Relaxed surfaces of Ca2Ni2Cu (Cmce)

Miller indices refer to the conventional cell with roughly a = 5.0 Å, b = 9.6 Å, c = 7.7 Å. A slab's termination, or an adsorbate's site, needn't be the most stable one. Unless it was free, the lattice is the bulk crystal's, which may come from another functional.

A (010) slab (12 Ca, 6 Cu and 12 Ni atoms), relaxed in r2SCAN+rVV10:
30
Lattice="5.0246 0 0 0 7.4667 0 0 0 27.6756" pbc="T T F"
Ca 2.512 0.448 7.455
Ca 0 3.285 7.455
Ni 1.256 5.6 8.334
Ni 3.768 5.6 8.334
Cu 0 0.003 9.07
Cu 2.512 3.73 9.07
Ni 1.256 1.867 9.789
Ni 3.768 1.867 9.789
Ca 0 4.458 10.587
Ca 2.512 6.742 10.587
Ca 0 0.719 12.293
Ca 2.512 3.014 12.293
Ni 1.256 5.6 13.016
Ni 3.768 5.6 13.016
Cu 2.512 0 13.838
Cu 0 3.733 13.838
Ni 1.256 1.867 14.659
Ni 3.768 1.867 14.659
Ca 2.512 4.453 15.383
Ca 0 6.747 15.383
Ca 2.512 0.724 17.089
Ca 0 3.009 17.089
Ni 1.256 5.6 17.886
Ni 3.768 5.6 17.886
Cu 2.512 3.736 18.605
Cu 0 7.464 18.605
Ni 1.256 1.867 19.341
Ni 3.768 1.867 19.341
Ca 0 4.182 20.221
Ca 2.512 7.018 20.221

A (021) slab (24 Ca, 12 Cu and 24 Ni atoms), relaxed in r2SCAN+rVV10:
60
Lattice="9.2279 0 0 -2.7359 9.6695 0 0 0 27.1426" pbc="T T F"
Ca 2.322 0.669 7.921
Ca 1.085 5.514 7.905
Cu 4.175 6.396 7.852
Ca 4.753 9.308 8.25
Ca 6.233 4.25 8.261
Ni 3.488 4.695 9.251
Ni 2.691 7.483 9.251
Ni 4.74 0.105 9.353
Ni 4.098 2.391 9.353
Cu 0.413 7.986 9.64
Cu 1.801 3.081 9.65
Ni 0.15 1.352 9.758
Ni -0.487 3.776 9.75
Ni -1.146 6.179 9.754
Ni -1.885 8.627 9.764
Ca 5.265 6.711 10.571
Ca 6.647 1.881 10.713
Ca 2.664 0.75 11.244
Ca 1.361 5.609 11.189
Cu 7.357 4.693 11.503
Cu 5.986 9.526 11.526
Ca 4.105 3.762 11.903
Ca 2.734 8.616 11.903
Ca 0.163 2.681 12.431
Ca -1.211 7.467 12.402
Ni 5.938 5.596 13.247
Ni 7.311 0.756 13.269
Ni 6.623 3.196 13.264
Ni 5.255 8.005 13.252
Cu 5.005 1.416 13.571
Cu 3.637 6.251 13.571
Ni 2.699 2.076 13.874
Ni 2.018 4.496 13.891
Ni 1.336 6.906 13.895
Ni 0.651 9.306 13.878
Ca 0.619 0.151 14.712
Ca -0.743 5.035 14.741
Ca 4.539 3.886 15.239
Ca 3.169 8.739 15.24
Cu 1.287 2.976 15.616
Cu -0.083 7.808 15.64
Ca 7.345 2.082 15.898
Ca 5.913 6.892 15.953
Ca 3.363 0.951 16.429
Ca 2.009 5.79 16.571
Ni 0.631 1.48 17.385
Ni -0.069 3.874 17.379
Ni -0.809 6.323 17.388
Ni -1.467 8.725 17.392
Cu 6.861 4.515 17.503
Cu 5.473 9.421 17.492
Ni 5.911 0.441 17.789
Ni 5.27 2.727 17.789
Ni 4.583 5.019 17.892
Ni 3.786 7.807 17.891
Ca 2.521 3.194 18.893
Ca 1.041 8.252 18.882
Ca 7.687 2.163 19.221
Ca 6.189 6.988 19.238
Cu 3.099 6.105 19.29

A (041) slab (20 Ca, 10 Cu and 20 Ni atoms), relaxed in r2SCAN+rVV10 with the first 19 atoms held:
50
Lattice="5.0246 0 0 2.5123 15.6874 0 0 0 27.5065" pbc="T T F"
Ca 2.512 9.119 11.552
Ni 1.256 6.455 11.708
Ni 3.768 6.455 11.708
Ca 2.512 13.212 12.084
Cu 5.025 0.862 12.61
Ca 5.025 4.2 13.135
Ni 3.768 10.957 13.511
Ni 6.281 10.957 13.511
Ca 5.025 8.293 13.667
Ca 2.512 2.011 13.839
Cu 5.025 12.996 13.753
Ni 3.768 15.034 13.995
Ni 6.281 15.034 13.995
Ca 2.512 6.104 14.372
Cu 2.512 9.442 14.897
Ca 2.512 12.779 15.422
Ni 1.256 3.849 15.798
Ni 3.768 3.849 15.798
Ca 5.025 1.185 15.954
Ca 5.025 11.865 7.637
Cu 5.025 15.053 8.279
Ca 2.512 7.133 8.929
Ca 5.025 0.632 9.106
Ni 3.799 9.591 9.057
Ni 6.25 9.591 9.057
Cu 2.512 11.551 9.352
Ni 3.737 13.566 9.489
Ni 6.313 13.566 9.489
Ca 5.025 4.526 9.864
Cu 5.025 7.976 10.35
Ca 5.025 11.314 10.921
Ni 1.259 2.373 11.224
Ni 3.766 2.373 11.224
Ca 5.025 15.417 11.346
Cu 2.512 4.417 11.502
Cu 5.025 5.902 16.011
Ca 5.025 10.596 16.081
Ni 3.778 7.964 16.31
Ni 6.271 7.964 16.31
Ca 5.025 14.659 16.585
Cu 2.512 2.307 17.147
Ca 2.512 5.828 17.657
Ni 3.796 12.399 17.985
Ni 6.253 12.399 17.985
Cu 2.512 14.39 18.176
Ca 2.512 9.828 18.312
Ni 1.271 0.697 18.446
Ni 3.754 0.697 18.446
Ca 5.025 3.191 18.547
Ca 5.025 14.169 19.855

A (131) slab (20 Ca, 10 Cu and 20 Ni atoms), relaxed in r2SCAN+rVV10:
50
Lattice="8.9384 0 0 4.2367 7.9403 0 0 0 26.5361" pbc="T T F"
Ca 5.564 1.574 7.687
Ca 11.142 5.453 7.748
Ni 0.952 0.37 7.797
Ni 6.065 4.271 7.934
Ca 7.597 6.764 8.276
Cu 2.613 1.977 8.376
Ca 8.654 2.844 8.449
Cu 4.785 6.134 8.56
Ni 12.057 7.903 8.839
Ni 4.033 3.808 8.962
Ni 9.975 7.406 9.862
Ni 1.935 3.454 10.123
Ca 1.248 0.543 10.493
Ca 6.456 4.469 10.588
Cu 9.354 5.207 10.582
Cu 7.265 1.226 10.743
Ca 4.356 1.812 10.962
Ca 3.315 5.863 10.959
Ni 7.869 6.949 11.316
Ni 8.794 2.966 11.419
Ni 5.764 6.497 12.633
Ni 6.692 2.497 12.694
Ca 10.213 7.599 12.907
Ca 2.215 3.528 13.096
Cu 3.048 0.294 13.268
Cu 5.167 4.264 13.268
Ca 8.118 5.001 13.44
Ca 9.059 0.93 13.63
Ni 3.641 6.032 13.842
Ni 4.569 2.031 13.903
Ni 10.478 5.563 15.117
Ni 2.465 1.58 15.22
Ca 7.018 2.666 15.577
Ca 5.978 6.717 15.574
Cu 12.007 7.303 15.793
Ca 3.877 4.06 15.949
Ca 4.849 0.046 16.043
Cu 9.918 3.322 15.954
Ni 8.398 5.075 16.413
Ni 9.297 1.123 16.674
Ni 6.301 4.721 17.574
Ni 7.215 0.626 17.697
Cu 5.548 2.394 17.976
Ca 10.618 5.685 18.087
Cu 7.721 6.552 18.16
Ca 2.737 1.765 18.26
Ni 4.268 4.258 18.602
Ni 5.145 0.219 18.739
Ca 8.13 3.076 18.788
Ca 4.769 6.955 18.85
